Relaxed structures from a DFT study of EtSH adsorbed on bare bixbyite Y2O3(111)

They can include metastable forms and reference structures, such as a clean host or a free molecule. Learned potentials proposed many of the starting structures, and made any amorphous part.

A slab (C2H6O72SY48), relaxed in r2SCAN+rVV10 with the first 40 atoms held:
129
Lattice="14.9658 0 0 -7.4829 12.9608 0 0 0 29" pbc="T T F"
O -0.028 6.558 5
O -1.793 9.699 5
O 1.81 9.658 5.001
O 3.585 6.307 5.317
O -3.818 6.697 5.316
O 0.222 12.912 5.317
O 9.199 3.11 5.449
O 7.665 6.412 5.45
O 10.955 0.029 5.457
O 5.573 3.434 5.451
O 2.027 3.454 5.459
O 9.457 9.473 5.458
Y 7.277 2.026 5.811
Y 9.565 5.29 5.811
Y 5.596 5.64 5.811
Y -0.003 8.639 5.75
Y -1.866 5.791 5.893
Y 3.393 8.45 5.894
Y -1.538 11.675 5.894
Y 11.103 2.109 6.04
Y 3.754 2.286 6.041
Y 1.62 5.535 6.039
Y 7.582 8.562 6.041
Y -3.504 8.785 6.039
Y 1.873 11.597 6.039
Y 0.318 2.337 6.259
Y -5.621 11.512 6.259
Y 5.294 12.068 6.259
O 1.976 0.774 6.368
O 13.301 1.325 6.368
O 7.161 10.857 6.368
O 5.379 0.816 6.641
O 11.563 4.25 6.64
O 5.496 7.889 6.642
O -0.355 4.382 6.806
O 3.86 10.463 6.805
O -3.515 11.072 6.805
O -1.696 7.598 7.076
O 1.743 7.694 7.076
O -0.058 10.624 7.076
O 7.55 2.285 7.977
O 5.676 5.272 7.979
O 9.207 5.402 7.978
O 10.997 1.899 8.213
O 3.623 2.486 8.215
O 7.821 8.571 8.211
O 0.287 2.111 8.442
O 2.004 5.133 8.363
O -4.049 8.655 8.359
O -5.802 11.65 8.437
O 2.032 12.134 8.355
O 5.506 12.155 8.437
Y 2.134 0.877 8.835
Y 5.576 1.341 8.809
Y 13.131 1.406 8.848
Y 11.013 4.16 8.808
Y 5.852 7.452 8.806
Y 7.172 10.669 8.822
Y -0.004 4.32 9.02
Y 7.479 4.318 9.017
Y -3.743 10.8 9.017
Y 3.733 10.793 9.015
Y 9.109 1.181 9.217
Y 3.944 4.479 9.227
Y 1.826 7.239 9.208
Y 9.384 7.298 9.225
Y -2.141 7.762 9.2
Y 0.309 10.926 9.206
O -0.293 6.53 9.604
O 1.973 9.446 9.612
O -1.691 9.947 9.592
O -2.015 3.507 9.684
O 5.451 9.46 9.664
O -3.442 12.946 9.681
O 7.139 0.068 9.817
O 11.336 6.152 9.821
O 3.964 6.743 9.824
O 5.751 3.238 10.059
O 9.28 3.368 10.054
O 7.406 6.356 10.058
O 13.204 0.937 10.977
O 1.685 1.037 10.963
O 7.539 10.974 10.951
O 0.345 4.253 11.235
O -3.974 10.532 11.231
O 3.644 11.13 11.211
O 9.462 0.755 11.376
O 3.394 4.389 11.398
O 9.582 7.821 11.395
O 0.301 10.749 11.637
O 1.66 7.325 11.693
O -1.983 7.864 11.674
Y -0.321 6.302 11.782
Y 2.188 9.557 11.824
Y -1.866 10.088 11.772
Y 7.383 0.073 11.987
Y -1.635 3.094 12
Y 11.207 6.35 11.993
Y 3.854 6.535 11.995
Y 5.615 9.997 11.955
Y -3.985 12.813 11.999
Y 1.855 2.845 12.143
Y 9.018 9.924 12.137
Y 11.527 0.17 12.174
Y 9.362 2.996 12.221
Y 5.393 3.349 12.224
Y 7.683 6.611 12.223
Y 7.47 12.958 12.277
O 7.293 2.224 12.592
O -2.033 5.182 12.582
O 9.385 5.205 12.59
O 5.759 5.529 12.594
O 4.027 8.614 12.587
O -1.978 12.126 12.588
O 3.808 1.942 12.724
O 11.367 2.327 12.734
O 7.258 8.689 12.723
O 0.017 2.073 13.044
O -5.701 11.898 13.038
O 5.668 11.915 13.055
S 2.589 11.365 14.306
H 4.614 10.416 14.945
H 1.612 11.755 15.146
C 3.87 10.942 15.542
H 4.957 12.787 15.457
H 3.419 10.24 16.242
C 4.469 12.162 16.206
H 3.717 12.747 16.738
H 5.227 11.845 16.926

A slab (C2H6O72SY48), relaxed in r2SCAN+rVV10 with the first 40 atoms held:
129
Lattice="14.9658 0 0 -7.4829 12.9608 0 0 0 29" pbc="T T F"
O -0.028 6.558 5
O -1.793 9.699 5
O 1.81 9.658 5.001
O 3.585 6.307 5.317
O -3.818 6.697 5.316
O 0.222 12.912 5.317
O 9.199 3.11 5.449
O 7.665 6.412 5.45
O 10.955 0.029 5.457
O 5.573 3.434 5.451
O 2.027 3.454 5.459
O 9.457 9.473 5.458
Y 7.277 2.026 5.811
Y 9.565 5.29 5.811
Y 5.596 5.64 5.811
Y -0.003 8.639 5.75
Y -1.866 5.791 5.893
Y 3.393 8.45 5.894
Y -1.538 11.675 5.894
Y 11.103 2.109 6.04
Y 3.754 2.286 6.041
Y 1.62 5.535 6.039
Y 7.582 8.562 6.041
Y -3.504 8.785 6.039
Y 1.873 11.597 6.039
Y 0.318 2.337 6.259
Y -5.621 11.512 6.259
Y 5.294 12.068 6.259
O 1.976 0.774 6.368
O 13.301 1.325 6.368
O 7.161 10.857 6.368
O 5.379 0.816 6.641
O 11.563 4.25 6.64
O 5.496 7.889 6.642
O -0.355 4.382 6.806
O 3.86 10.463 6.805
O -3.515 11.072 6.805
O -1.696 7.598 7.076
O 1.743 7.694 7.076
O -0.058 10.624 7.076
O 7.55 2.286 7.977
O 5.676 5.272 7.979
O 9.207 5.402 7.978
O 10.997 1.899 8.213
O 3.623 2.486 8.215
O 7.821 8.571 8.211
O 0.287 2.11 8.442
O 2.004 5.132 8.363
O -4.049 8.655 8.359
O -5.802 11.65 8.438
O 2.032 12.134 8.355
O 5.506 12.155 8.437
Y 2.134 0.877 8.835
Y 5.576 1.34 8.809
Y 13.131 1.405 8.849
Y 11.013 4.16 8.808
Y 5.851 7.452 8.806
Y 7.171 10.669 8.823
Y -0.004 4.32 9.02
Y 7.479 4.319 9.016
Y -3.743 10.8 9.017
Y 3.733 10.793 9.015
Y 9.109 1.181 9.216
Y 3.944 4.479 9.227
Y 1.825 7.239 9.208
Y 9.384 7.298 9.224
Y -2.141 7.762 9.2
Y 0.309 10.926 9.206
O -0.293 6.53 9.604
O 1.973 9.445 9.612
O -1.69 9.947 9.593
O -2.015 3.507 9.684
O 5.451 9.46 9.665
O -3.443 12.947 9.681
O 7.139 0.068 9.817
O 11.336 6.152 9.821
O 3.964 6.743 9.824
O 5.751 3.238 10.059
O 9.28 3.368 10.054
O 7.406 6.356 10.058
O 13.204 0.937 10.977
O 1.685 1.037 10.963
O 7.537 10.975 10.952
O 0.345 4.253 11.235
O -3.974 10.532 11.231
O 3.643 11.13 11.211
O 9.462 0.756 11.374
O 3.394 4.388 11.398
O 9.582 7.821 11.394
O 0.302 10.749 11.638
O 1.66 7.325 11.693
O -1.983 7.864 11.674
Y -0.322 6.301 11.782
Y 2.188 9.556 11.823
Y -1.865 10.088 11.773
Y 7.385 0.073 11.987
Y -1.636 3.094 12
Y 11.207 6.351 11.993
Y 3.853 6.534 11.995
Y 5.614 9.997 11.956
Y -3.986 12.813 11.999
Y 1.855 2.844 12.143
Y 9.017 9.925 12.136
Y 11.526 0.17 12.172
Y 9.361 2.996 12.221
Y 5.392 3.349 12.224
Y 7.682 6.611 12.223
Y 7.468 12.958 12.279
O 7.294 2.224 12.592
O -2.034 5.182 12.582
O 9.385 5.205 12.59
O 5.759 5.528 12.594
O 4.027 8.613 12.585
O -1.977 12.127 12.587
O 3.807 1.941 12.725
O 11.367 2.326 12.736
O 7.258 8.689 12.723
O 0.017 2.073 13.045
O -5.702 11.898 13.038
O 5.665 11.915 13.058
S 2.572 11.379 14.302
H 4.654 10.586 14.961
H 1.583 11.774 15.126
H 12.28 0.007 15.525
C 3.859 11.036 15.555
H 3.454 10.29 16.238
C 4.349 12.287 16.249
H 3.544 12.801 16.778
H 5.117 12.017 16.977

A slab (C2H6O72SY48), relaxed in r2SCAN+rVV10 with the first 40 atoms held:
129
Lattice="14.9658 0 0 -7.4829 12.9608 0 0 0 29" pbc="T T F"
O -0.028 6.558 5
O -1.793 9.699 5
O 1.81 9.658 5.001
O 3.585 6.307 5.317
O -3.818 6.697 5.316
O 0.222 12.912 5.317
O 9.199 3.11 5.449
O 7.665 6.412 5.45
O 10.955 0.029 5.457
O 5.573 3.434 5.451
O 2.027 3.454 5.459
O 9.457 9.473 5.458
Y 7.277 2.026 5.811
Y 9.565 5.29 5.811
Y 5.596 5.64 5.811
Y -0.003 8.639 5.75
Y -1.866 5.791 5.893
Y 3.393 8.45 5.894
Y -1.538 11.675 5.894
Y 11.103 2.109 6.04
Y 3.754 2.286 6.041
Y 1.62 5.535 6.039
Y 7.582 8.562 6.041
Y -3.504 8.785 6.039
Y 1.873 11.597 6.039
Y 0.318 2.337 6.259
Y -5.621 11.512 6.259
Y 5.294 12.068 6.259
O 1.976 0.774 6.368
O 13.301 1.325 6.368
O 7.161 10.857 6.368
O 5.379 0.816 6.641
O 11.563 4.25 6.64
O 5.496 7.889 6.642
O -0.355 4.382 6.806
O 3.86 10.463 6.805
O -3.515 11.072 6.805
O -1.696 7.598 7.076
O 1.743 7.694 7.076
O -0.058 10.624 7.076
O 7.548 2.287 7.976
O 5.676 5.273 7.979
O 9.207 5.403 7.978
O 10.998 1.9 8.212
O 3.623 2.486 8.215
O 7.821 8.572 8.211
O 0.287 2.111 8.442
O 2.003 5.132 8.363
O -4.048 8.656 8.359
O -5.802 11.65 8.438
O 2.033 12.133 8.354
O 5.506 12.155 8.438
Y 2.133 0.877 8.836
Y 5.576 1.34 8.81
Y 13.131 1.406 8.847
Y 11.013 4.161 8.808
Y 5.851 7.453 8.806
Y 7.171 10.669 8.825
Y -0.004 4.32 9.02
Y 7.479 4.32 9.016
Y -3.743 10.801 9.017
Y 3.733 10.791 9.015
Y 9.108 1.183 9.211
Y 3.944 4.479 9.227
Y 1.826 7.238 9.208
Y 9.384 7.299 9.224
Y -2.14 7.763 9.201
Y 0.31 10.926 9.206
O -0.293 6.53 9.604
O 1.973 9.445 9.614
O -1.689 9.948 9.594
O -2.015 3.508 9.684
O 5.452 9.46 9.666
O -3.443 12.947 9.681
O 7.139 0.067 9.817
O 11.336 6.154 9.821
O 3.963 6.742 9.823
O 5.752 3.238 10.059
O 9.28 3.371 10.052
O 7.406 6.357 10.057
O 13.205 0.938 10.976
O 1.684 1.037 10.964
O 7.535 10.978 10.954
O 0.344 4.253 11.235
O -3.973 10.533 11.232
O 3.642 11.129 11.21
O 9.463 0.763 11.364
O 3.394 4.387 11.397
O 9.582 7.823 11.393
O 0.305 10.749 11.643
O 1.659 7.324 11.692
O -1.983 7.865 11.674
Y -0.322 6.302 11.782
Y 2.191 9.555 11.823
Y -1.864 10.09 11.774
Y 7.389 0.074 11.987
Y -1.636 3.095 12
Y 11.207 6.352 11.993
Y 3.853 6.532 11.995
Y 5.613 9.997 11.962
Y -3.986 12.814 12
Y 1.854 2.845 12.143
Y 9.017 9.926 12.136
Y 11.521 0.172 12.161
Y 9.362 2.998 12.219
Y 5.393 3.348 12.224
Y 7.682 6.611 12.222
Y 7.466 12.959 12.282
O 7.296 2.224 12.593
O -2.035 5.182 12.582
O 9.385 5.206 12.589
O 5.759 5.527 12.592
O 4.028 8.61 12.579
O -1.975 12.13 12.586
O 3.807 1.942 12.726
O 11.366 2.325 12.739
O 7.259 8.69 12.722
O 0.016 2.074 13.046
O -5.703 11.899 13.039
O 5.658 11.919 13.061
S 2.52 11.442 14.3
H 4.687 11.043 15.019
H 1.494 11.875 15.059
H 11.895 0.492 15.451
C 3.818 11.381 15.587
C 4.083 12.737 16.206
H 3.527 10.626 16.315
H 10.682 0.176 16.707
H 4.88 12.643 16.947

A slab (C2H6O72SY48), relaxed in r2SCAN+rVV10 with the first 40 atoms held:
129
Lattice="14.9658 0 0 -7.4829 12.9608 0 0 0 29" pbc="T T F"
O -0.028 6.558 5
O -1.793 9.699 5
O 1.81 9.658 5.001
O 3.585 6.307 5.317
O -3.818 6.697 5.316
O 0.222 12.912 5.317
O 9.199 3.11 5.449
O 7.665 6.412 5.45
O 10.955 0.029 5.457
O 5.573 3.434 5.451
O 2.027 3.454 5.459
O 9.457 9.473 5.458
Y 7.277 2.026 5.811
Y 9.565 5.29 5.811
Y 5.596 5.64 5.811
Y -0.003 8.639 5.75
Y -1.866 5.791 5.893
Y 3.393 8.45 5.894
Y -1.538 11.675 5.894
Y 11.103 2.109 6.04
Y 3.754 2.286 6.041
Y 1.62 5.535 6.039
Y 7.582 8.562 6.041
Y -3.504 8.785 6.039
Y 1.873 11.597 6.039
Y 0.318 2.337 6.259
Y -5.621 11.512 6.259
Y 5.294 12.068 6.259
O 1.976 0.774 6.368
O 13.301 1.325 6.368
O 7.161 10.857 6.368
O 5.379 0.816 6.641
O 11.563 4.25 6.64
O 5.496 7.889 6.642
O -0.355 4.382 6.806
O 3.86 10.463 6.805
O -3.515 11.072 6.805
O -1.696 7.598 7.076
O 1.743 7.694 7.076
O -0.058 10.624 7.076
O 7.537 2.3 7.967
O 5.672 5.276 7.975
O 9.208 5.407 7.974
O 11.005 1.902 8.211
O 3.624 2.485 8.212
O 7.819 8.573 8.21
O 2.042 12.133 8.35
O 0.279 2.104 8.45
O 1.997 5.137 8.37
O -4.056 8.653 8.354
O -5.809 11.653 8.439
O 5.515 12.151 8.436
Y 2.143 0.884 8.815
Y 5.596 1.327 8.827
Y 11.013 4.16 8.808
Y 5.849 7.442 8.799
Y 7.172 10.669 8.807
Y 13.12 1.392 8.872
Y -0.004 4.324 9.025
Y 7.477 4.322 9.009
Y -3.741 10.799 9.012
Y 3.726 10.801 9.019
Y 9.092 1.185 9.189
Y 3.942 4.478 9.219
Y 1.828 7.263 9.218
Y 9.384 7.297 9.221
Y -2.142 7.763 9.197
Y 0.305 10.934 9.218
O -0.289 6.537 9.609
O 2.01 9.46 9.643
O -1.709 9.942 9.568
O 12.949 3.488 9.708
O 5.461 9.449 9.668
O -3.45 12.949 9.68
O 7.162 0.07 9.836
O 11.334 6.151 9.821
O 3.961 6.74 9.822
O 9.273 3.392 10.039
O 5.751 3.242 10.051
O 7.404 6.361 10.055
O 13.175 0.875 11.026
O 1.691 1.062 10.952
O 7.502 11 10.958
O 0.345 4.262 11.242
O -3.98 10.543 11.227
O 3.722 11.145 11.231
O 9.504 0.81 11.296
O 3.394 4.384 11.388
O 9.577 7.835 11.391
O 0.273 10.7 11.527
O 1.656 7.348 11.721
O -1.991 7.863 11.666
Y -0.321 6.316 11.788
Y -1.854 10.091 11.756
Y 2.194 9.605 11.886
Y 5.609 9.931 11.894
Y -1.646 3.099 12.007
Y 11.208 6.361 11.991
Y 3.838 6.521 11.99
Y -3.946 12.822 11.989
Y 7.478 0.02 12.103
Y 1.873 2.873 12.147
Y 9.02 9.941 12.12
Y 0.06 0.061 12.175
Y 11.387 0.201 12.218
Y 9.347 3.018 12.206
Y 5.414 3.338 12.216
Y 7.679 6.613 12.218
O 4.054 8.595 12.54
O 7.309 2.218 12.579
O -2.037 5.183 12.581
O 9.377 5.22 12.584
O 5.761 5.524 12.581
O -1.955 12.132 12.564
O 3.812 1.949 12.72
O 11.353 2.347 12.745
O 7.257 8.706 12.712
O 0.028 2.072 13.031
O -5.708 11.924 13.01
O 5.722 11.909 13.238
S 1.971 11.843 13.931
H 5.759 11.752 14.186
H 10.378 1.29 15.439
H 8.615 1.234 15.551
C 2.081 12.26 15.71
C 9.539 0.8 15.94
H 3 11.819 16.1
H 1.243 11.777 16.214
H 9.599 1.027 17.008

A slab (C2H6O72SY48), relaxed in r2SCAN+rVV10 with the first 40 atoms held:
129
Lattice="14.9658 0 0 -7.4829 12.9608 0 0 0 29" pbc="T T F"
O -0.028 6.558 5
O -1.793 9.699 5
O 1.81 9.658 5.001
O 3.585 6.307 5.317
O -3.818 6.697 5.316
O 0.222 12.912 5.317
O 9.199 3.11 5.449
O 7.665 6.412 5.45
O 10.955 0.029 5.457
O 5.573 3.434 5.451
O 2.027 3.454 5.459
O 9.457 9.473 5.458
Y 7.277 2.026 5.811
Y 9.565 5.29 5.811
Y 5.596 5.64 5.811
Y -0.003 8.639 5.75
Y -1.866 5.791 5.893
Y 3.393 8.45 5.894
Y -1.538 11.675 5.894
Y 11.103 2.109 6.04
Y 3.754 2.286 6.041
Y 1.62 5.535 6.039
Y 7.582 8.562 6.041
Y -3.504 8.785 6.039
Y 1.873 11.597 6.039
Y 0.318 2.337 6.259
Y -5.621 11.512 6.259
Y 5.294 12.068 6.259
O 1.976 0.774 6.368
O 13.301 1.325 6.368
O 7.161 10.857 6.368
O 5.379 0.816 6.641
O 11.563 4.25 6.64
O 5.496 7.889 6.642
O -0.355 4.382 6.806
O 3.86 10.463 6.805
O -3.515 11.072 6.805
O -1.696 7.598 7.076
O 1.743 7.694 7.076
O -0.058 10.624 7.076
O 7.558 2.277 7.974
O 5.703 5.278 7.968
O 9.213 5.406 7.975
O 10.994 1.898 8.21
O 3.623 2.474 8.212
O 7.82 8.574 8.212
O 0.279 2.104 8.436
O 2 5.12 8.35
O -4.037 8.658 8.37
O -5.804 11.662 8.45
O 2.036 12.142 8.354
O 5.51 12.159 8.44
Y 5.576 1.339 8.809
Y 13.133 1.41 8.807
Y 11.001 4.169 8.798
Y 5.83 7.446 8.827
Y 7.173 10.657 8.815
Y 2.124 0.897 8.873
Y 0.006 4.328 9.02
Y 7.484 4.319 9.009
Y -3.74 10.797 9.024
Y 3.736 10.796 9.011
Y 9.107 1.181 9.22
Y 3.959 4.489 9.188
Y 1.83 7.225 9.218
Y 9.386 7.303 9.219
Y -2.111 7.741 9.217
Y 0.308 10.929 9.197
O -0.3 6.485 9.643
O 1.979 9.466 9.568
O -1.681 9.938 9.609
O 12.933 3.502 9.668
O 5.452 9.469 9.681
O -3.457 12.958 9.709
O 7.139 0.064 9.822
O 11.335 6.155 9.822
O 3.958 6.718 9.836
O 5.781 3.229 10.039
O 9.287 3.363 10.055
O 7.411 6.354 10.052
O 13.255 0.959 10.958
O 1.65 1.107 11.026
O 7.554 10.96 10.953
O 0.307 4.162 11.234
O -3.968 10.526 11.242
O 3.634 11.131 11.227
O 3.429 4.318 11.295
O 9.476 0.745 11.391
O 9.579 7.824 11.388
O 1.642 7.372 11.525
O -1.951 7.848 11.721
O 0.319 10.749 11.666
Y 2.179 9.517 11.755
Y -1.856 10.076 11.787
Y -1.69 3.134 11.895
Y -0.265 6.255 11.886
Y 7.384 0.069 11.991
Y 11.207 6.371 11.99
Y 5.59 9.961 11.989
Y -3.979 12.831 12.007
Y 11.579 0.174 12.12
Y 3.755 6.469 12.102
Y 9.031 9.897 12.147
Y 1.961 2.991 12.219
Y 9.367 2.999 12.218
Y 5.419 3.352 12.206
Y 7.662 6.598 12.217
Y 7.502 12.873 12.176
O -2.07 5.148 12.54
O 7.311 2.225 12.584
O 9.382 5.205 12.581
O 5.745 5.518 12.579
O 3.996 8.583 12.565
O -1.979 12.128 12.582
O 3.837 1.949 12.744
O 11.39 2.318 12.711
O 7.261 8.68 12.721
O -5.706 11.895 13.031
O 5.693 11.936 13.01
O -0.035 2.045 13.237
S 1.792 5.319 13.933
H -0.184 2.099 14.185
H 3.461 3.368 15.456
H 4.301 4.922 15.487
C 2.157 5.079 15.712
C 3.475 4.355 15.923
H 1.329 4.521 16.15
H 2.177 6.064 16.18
H 3.676 4.227 16.99

A slab (C2H6O72SY48), relaxed in r2SCAN+rVV10 with the first 40 atoms held:
129
Lattice="14.9658 0 0 -7.4829 12.9608 0 0 0 29" pbc="T T F"
O -0.028 6.558 5
O -1.793 9.699 5
O 1.81 9.658 5.001
O 3.585 6.307 5.317
O -3.818 6.697 5.316
O 0.222 12.912 5.317
O 9.199 3.11 5.449
O 7.665 6.412 5.45
O 10.955 0.029 5.457
O 5.573 3.434 5.451
O 2.027 3.454 5.459
O 9.457 9.473 5.458
Y 7.277 2.026 5.811
Y 9.565 5.29 5.811
Y 5.596 5.64 5.811
Y -0.003 8.639 5.75
Y -1.866 5.791 5.893
Y 3.393 8.45 5.894
Y -1.538 11.675 5.894
Y 11.103 2.109 6.04
Y 3.754 2.286 6.041
Y 1.62 5.535 6.039
Y 7.582 8.562 6.041
Y -3.504 8.785 6.039
Y 1.873 11.597 6.039
Y 0.318 2.337 6.259
Y -5.621 11.512 6.259
Y 5.294 12.068 6.259
O 1.976 0.774 6.368
O 13.301 1.325 6.368
O 7.161 10.857 6.368
O 5.379 0.816 6.641
O 11.563 4.25 6.64
O 5.496 7.889 6.642
O -0.355 4.382 6.806
O 3.86 10.463 6.805
O -3.515 11.072 6.805
O -1.696 7.598 7.076
O 1.743 7.694 7.076
O -0.058 10.624 7.076
O 7.557 2.279 7.974
O 5.699 5.278 7.97
O 9.213 5.406 7.975
O 10.993 1.898 8.21
O 3.623 2.475 8.213
O 7.821 8.574 8.212
O 0.279 2.103 8.435
O 2.002 5.121 8.351
O -4.035 8.657 8.37
O -5.803 11.662 8.45
O 2.035 12.143 8.354
O 5.51 12.159 8.439
Y 5.574 1.339 8.809
Y 13.133 1.41 8.807
Y 11 4.169 8.798
Y 5.832 7.446 8.828
Y 7.173 10.657 8.815
Y 2.124 0.897 8.873
Y 0.005 4.328 9.018
Y 7.482 4.32 9.009
Y -3.739 10.796 9.024
Y 3.736 10.797 9.011
Y 9.106 1.181 9.22
Y 3.958 4.49 9.197
Y 1.832 7.225 9.218
Y 9.389 7.303 9.219
Y -2.108 7.74 9.218
Y 0.308 10.93 9.197
O -0.296 6.484 9.641
O 1.979 9.467 9.567
O -1.68 9.937 9.609
O 12.931 3.502 9.667
O 5.453 9.469 9.68
O -3.457 12.957 9.708
O 7.139 0.065 9.821
O 11.338 6.154 9.822
O 3.962 6.719 9.842
O 5.776 3.231 10.041
O 9.286 3.364 10.055
O 7.414 6.354 10.051
O 13.255 0.957 10.957
O 1.649 1.106 11.027
O 7.555 10.96 10.952
O 0.305 4.152 11.226
O -3.967 10.525 11.242
O 3.635 11.132 11.226
O 3.42 4.329 11.311
O 9.475 0.745 11.39
O 9.583 7.823 11.389
O 1.648 7.374 11.524
O -1.948 7.846 11.724
O 0.319 10.75 11.665
Y 2.18 9.519 11.754
Y -1.854 10.074 11.787
Y -1.69 3.132 11.892
Y -0.257 6.246 11.888
Y 7.383 0.07 11.991
Y 11.213 6.37 11.99
Y 5.592 9.963 11.988
Y -3.978 12.829 12.006
Y 11.579 0.174 12.12
Y 3.761 6.478 12.107
Y 9.033 9.896 12.146
Y 1.957 2.987 12.222
Y 9.367 2.999 12.217
Y 5.42 3.353 12.207
Y 7.666 6.598 12.216
Y 7.502 12.872 12.177
O -2.065 5.145 12.546
O 7.311 2.226 12.584
O 9.387 5.204 12.582
O 5.749 5.52 12.572
O 3.997 8.588 12.568
O -1.979 12.126 12.583
O 3.838 1.948 12.737
O 11.39 2.318 12.711
O 7.262 8.68 12.718
O -5.705 11.894 13.031
O 5.693 11.936 13.011
O -0.037 2.042 13.238
S 1.757 5.326 13.927
H -0.179 2.108 14.186
C 1.698 5.141 15.746
H 1.308 3.018 15.818
H -0.153 4.027 15.791
H 2.724 5.046 16.102
C 0.865 3.949 16.179
H 1.291 6.065 16.158
H 0.811 3.893 17.27
